Relaxed structures from a DFT study of rutile TiO2; (110) film at -3% biaxial strain

They can include metastable forms, forms that only their symmetry keeps from distorting, and reference structures, such as a clean host or a free molecule. Many lattices were held, and may come from another functional. Learned potentials proposed many of the starting structures, and made any amorphous part.

A crystal, started in the rutile structure (TiO2), loosely relaxed in PBEsol while clamped as a (110) film:
{"group": "Amm2", "cell": {"a": 2.851, "b": 6.301, "c": 6.613}, "sites": [["O", "2a", 0, 0, 0.2899], ["O", "2a", 0, 0, 0.6838], ["O", "4e", 0.5, 0.1968, 0.9831], ["Ti", "2a", 0, 0, 0.0059], ["Ti", "2b", 0.5, 0, 0.4984]]}

A crystal, started in the rutile structure (TiO2), relaxed in PBEsol while clamped as a (110) film:
{"group": "Imma", "cell": {"a": 6.301, "b": 11.404, "c": 6.656}, "sites": [["O", "8f", 0.1964, 0, 0.5], ["O", "8h", 0, 0.1223, 0.2005], ["O", "8h", 0, 0.1265, 0.8082], ["O", "8i", 0.1967, 0.25, 0.5003], ["Ti", "4a", 0, 0, 0], ["Ti", "4e", 0, 0.25, 0.0337], ["Ti", "8h", 0, 0.1249, 0.5287]]}

A crystal, started in the rutile structure (TiO2), relaxed in r2SCAN+rVV10 while clamped as a (110) film:
{"group": "Imma", "cell": {"a": 6.288, "b": 11.448, "c": 6.624}, "sites": [["O", "8f", 0.1966, 0, 0.5], ["O", "8h", 0, 0.1228, 0.2009], ["O", "8h", 0, 0.1262, 0.8075], ["O", "8i", 0.1969, 0.25, 0.5005], ["Ti", "4a", 0, 0, 0], ["Ti", "4e", 0, 0.25, 0.0314], ["Ti", "8h", 0, 0.1249, 0.5255]]}

A crystal, started in the rutile structure (TiO2), relaxed in LDA while clamped as a (110) film:
{"group": "Imma", "cell": {"a": 6.244, "b": 11.326, "c": 6.568}, "sites": [["O", "8f", 0.1969, 0, 0.5], ["O", "8h", 0, 0.1222, 0.2024], ["O", "8h", 0, 0.1269, 0.8078], ["O", "8i", 0.1973, 0.25, 0.4996], ["Ti", "4a", 0, 0, 0], ["Ti", "4e", 0, 0.25, 0.0312], ["Ti", "8h", 0, 0.1249, 0.5247]]}

A crystal, started in the rutile structure (TiO2), relaxed in LDA while clamped as a (110) film:
{"group": "C2/m", "cell": {"a": 8.962, "b": 11.326, "c": 6.244, "beta": 132.98}, "sites": [["O", "4i", 0.2365, 0, 0.1838], ["O", "4i", 0.2374, 0.5, 0.1849], ["O", "8j", 0.0477, 0.1277, 0.3102], ["O", "8j", 0.0575, 0.3769, 0.3198], ["O", "8j", 0.2369, 0.2502, 0.184], ["Ti", "4f", 0.25, 0.25, 0.5], ["Ti", "4i", 0.2196, 0, 0.4715], ["Ti", "8j", 0.226, 0.3749, 0.9746]]}
